Relaxed crystal structures

Tl2PO3 (Pbca), relaxed in r2SCAN+rVV10:
{"group": "Pbca", "cell": {"a": 5.375, "b": 12.984, "c": 12.345}, "sites": [["Tl", "8c", 0.0013, 0.0807, 0.1492], ["Tl", "8c", 0.062, 0.2162, 0.8529], ["P", "8c", 0.0239, 0.0652, 0.5556], ["O", "8c", 0.0918, 0.5348, 0.8358], ["O", "8c", 0.1055, 0.6599, 0.9932], ["O", "8c", 0.1901, 0.5787, 0.5606]]}

Tl2TeO3 (Pban), relaxed in r2SCAN+rVV10:
{"group": "Pban", "origin": 1, "cell": {"a": 16.508, "b": 10.94, "c": 5.194}, "sites": [["Te", "8m", 0.0855, 0.1351, 0.2595], ["Tl", "8m", 0.2552, 0.1147, 0.7381], ["Tl", "8m", 0.083, 0.3727, 0.7473], ["O", "8m", 0.094, 0.1393, 0.6217], ["O", "8m", 0.1965, 0.1464, 0.1848], ["O", "8m", 0.0607, 0.3022, 0.2198]]}

Tl2SnO3 (Pnma), relaxed in r2SCAN+rVV10:
{"group": "Pnma", "cell": {"a": 12.548, "b": 3.992, "c": 9.943}, "sites": [["Sn", "4c", 0.1016, 0.25, 0.034], ["Tl", "4c", 0.1018, 0.75, 0.3649], ["Tl", "4c", 0.345, 0.25, 0.2353], ["O", "4c", 0.9427, 0.25, 0.9721], ["O", "4c", 0.1526, 0.25, 0.2187], ["O", "4c", 0.2008, 0.25, 0.8837]]}

Tl2SnO3 (Pnma), relaxed in r2SCAN+rVV10:
{"group": "Pnma", "cell": {"a": 10.183, "b": 3.234, "c": 12.379}, "sites": [["Sn", "4c", 0.0401, 0.25, 0.1108], ["Tl", "4c", 0.3675, 0.75, 0.1051], ["Tl", "4c", 0.2079, 0.75, 0.3494], ["O", "4c", 0.9573, 0.75, 0.1918], ["O", "4c", 0.2124, 0.25, 0.1913], ["O", "4c", 0.893, 0.25, 0.9907]]}

Pb2HgO3 (C2/c), relaxed in r2SCAN+rVV10:
{"group": "C2/c", "cell": {"a": 16.107, "b": 5.146, "c": 5.755, "beta": 93.82}, "sites": [["Pb", "8f", 0.0861, 0.2272, -0.0227], ["Hg", "4d", 0.25, 0.25, 0.5], ["O", "4e", 0, 0.0296, 0.25], ["O", "8f", 0.1657, -0.0623, 0.1758]]}

Tl2TeO3 (P21/c), relaxed in r2SCAN+rVV10:
{"group": "P2_1/c", "cell": {"a": 4.855, "b": 10.877, "c": 8.882, "beta": 92.37}, "sites": [["Te", "4e", 0.2641, 0.0864, 0.1175], ["Tl", "4e", 0.253, 0.0751, 0.632], ["Tl", "4e", 0.2366, 0.737, 0.1074], ["O", "4e", 0.6509, 0.0762, 0.1237], ["O", "4e", 0.2079, 0.9465, 0.2366], ["O", "4e", 0.2411, 0.2127, 0.2634]]}

K2TeO3 (P21/c), relaxed in r2SCAN+rVV10:
{"group": "P2_1/c", "cell": {"a": 5.467, "b": 11.223, "c": 7.348, "beta": 92.25}, "sites": [["Te", "4e", 0.2671, 0.0763, 0.1563], ["K", "4e", 0.2434, 0.0882, 0.6452], ["K", "4e", 0.2542, 0.7406, 0.0872], ["O", "4e", 0.6057, 0.0925, 0.1401], ["O", "4e", 0.2525, 0.9453, 0.3149], ["O", "4e", 0.2184, 0.2004, 0.3225]]}

Tl2TeO3 (P21/c), relaxed in r2SCAN:
{"group": "P2_1/c", "cell": {"a": 7.903, "b": 5.224, "c": 13.719, "beta": 115.01}, "sites": [["Te", "4e", 0.3742, 0.0326, 0.3526], ["Tl", "4e", 0.2571, 0.0053, 0.0132], ["Tl", "4e", 0.9101, 0.0106, 0.3359], ["O", "4e", 0.1285, 1.0185, 0.2437], ["O", "4e", 0.3067, 0.9469, 0.4642], ["O", "4e", 0.3875, 0.3909, 0.3708]]}

Tl2PoO3 (Pnma), relaxed in r2SCAN+rVV10:
{"group": "Pnma", "cell": {"a": 10.018, "b": 4.352, "c": 11.07}, "sites": [["Tl", "4c", 0.1122, 0.25, 0.2313], ["Tl", "4c", 0.1463, 0.25, 0.9237], ["Po", "4c", 0.1074, 0.25, 0.5883], ["O", "4c", 0.22, 0.25, 0.4393], ["O", "4c", 0.2552, 0.25, 0.7141], ["O", "4c", 0.396, 0.25, 0.0643]]}

Tl2TiO3 (Pnma), relaxed in r2SCAN+rVV10:
{"group": "Pnma", "cell": {"a": 10.717, "b": 3.681, "c": 10.974}, "sites": [["Tl", "4c", 0.1533, 0.25, 0.2181], ["Tl", "4c", 0.108, 0.25, 0.8987], ["Ti", "4c", 0.1106, 0.25, 0.5437], ["O", "4c", 0.2311, 0.25, 0.4316], ["O", "4c", 0.1904, 0.25, 0.6915], ["O", "4c", 0.4455, 0.25, 0.0528]]}

Tl2TiO3 (P21/m), relaxed in r2SCAN+rVV10:
{"group": "P2_1/m", "cell": {"a": 6.871, "b": 3.773, "c": 8.315, "beta": 92.19}, "sites": [["Tl", "2e", 0.7682, 0.25, 0.5217], ["Tl", "2e", 0.4107, 0.25, 0.8117], ["Ti", "2e", 0.099, 0.25, 0.1293], ["O", "2e", 0.3576, 0.25, 0.1132], ["O", "2e", 0.0431, 0.25, 0.3414], ["O", "2e", 0.9579, 0.25, 0.9106]]}

Tl2TiO3 (Cmcm), relaxed in r2SCAN+rVV10:
{"group": "Cmcm", "cell": {"a": 10.219, "b": 7.13, "c": 5.486}, "sites": [["Tl", "8g", 0.1635, 0.1399, 0.25], ["Ti", "4c", 0, 0.5811, 0.25], ["O", "4c", 0, 0.8272, 0.25], ["O", "8e", 0.3764, 0, 0]]}

Tl2TiO3 (P21/m), relaxed in r2SCAN+rVV10:
{"group": "P2_1/m", "cell": {"a": 7.835, "b": 5.336, "c": 5.642, "beta": 114.03}, "sites": [["Tl", "2e", 0.5178, 0.25, 0.7445], ["Tl", "2e", 0.8045, 0.25, 0.4136], ["Ti", "2e", 0.089, 0.25, 0.0703], ["O", "2e", 0.3304, 0.25, 0.2716], ["O", "4f", 0.0304, -0.0009, 0.7989]]}

Tl2TiO3 (P-1), relaxed in r2SCAN:
{"group": "P-1", "cell": {"a": 8.241, "b": 5.41, "c": 5.855, "alpha": 97.27, "beta": 116.88, "gamma": 91.57}, "sites": [["Tl", "2i", 0.5127, 0.3031, 0.7334], ["Tl", "2i", 0.8112, 0.2237, 0.3936], ["Ti", "2i", 0.0824, 0.2636, 0.0683], ["O", "2i", 0.3227, 0.3151, 0.2719], ["O", "2i", -0.0013, 0.9892, 0.7838], ["O", "2i", 0.0411, 0.4963, 0.8175]]}

Tl2TiO3 (P-1), relaxed in r2SCAN+rVV10:
{"group": "P-1", "cell": {"a": 7.877, "b": 5.38, "c": 5.689, "alpha": 93.9, "beta": 114.51, "gamma": 92.1}, "sites": [["Tl", "2i", 0.513, 0.291, 0.7456], ["Tl", "2i", 0.8042, 0.2305, 0.4102], ["Ti", "2i", 0.0858, 0.2601, 0.0699], ["O", "2i", 0.328, 0.3004, 0.276], ["O", "2i", 0.0175, 0.9962, 0.7911], ["O", "2i", 0.0435, 0.5006, 0.8117]]}
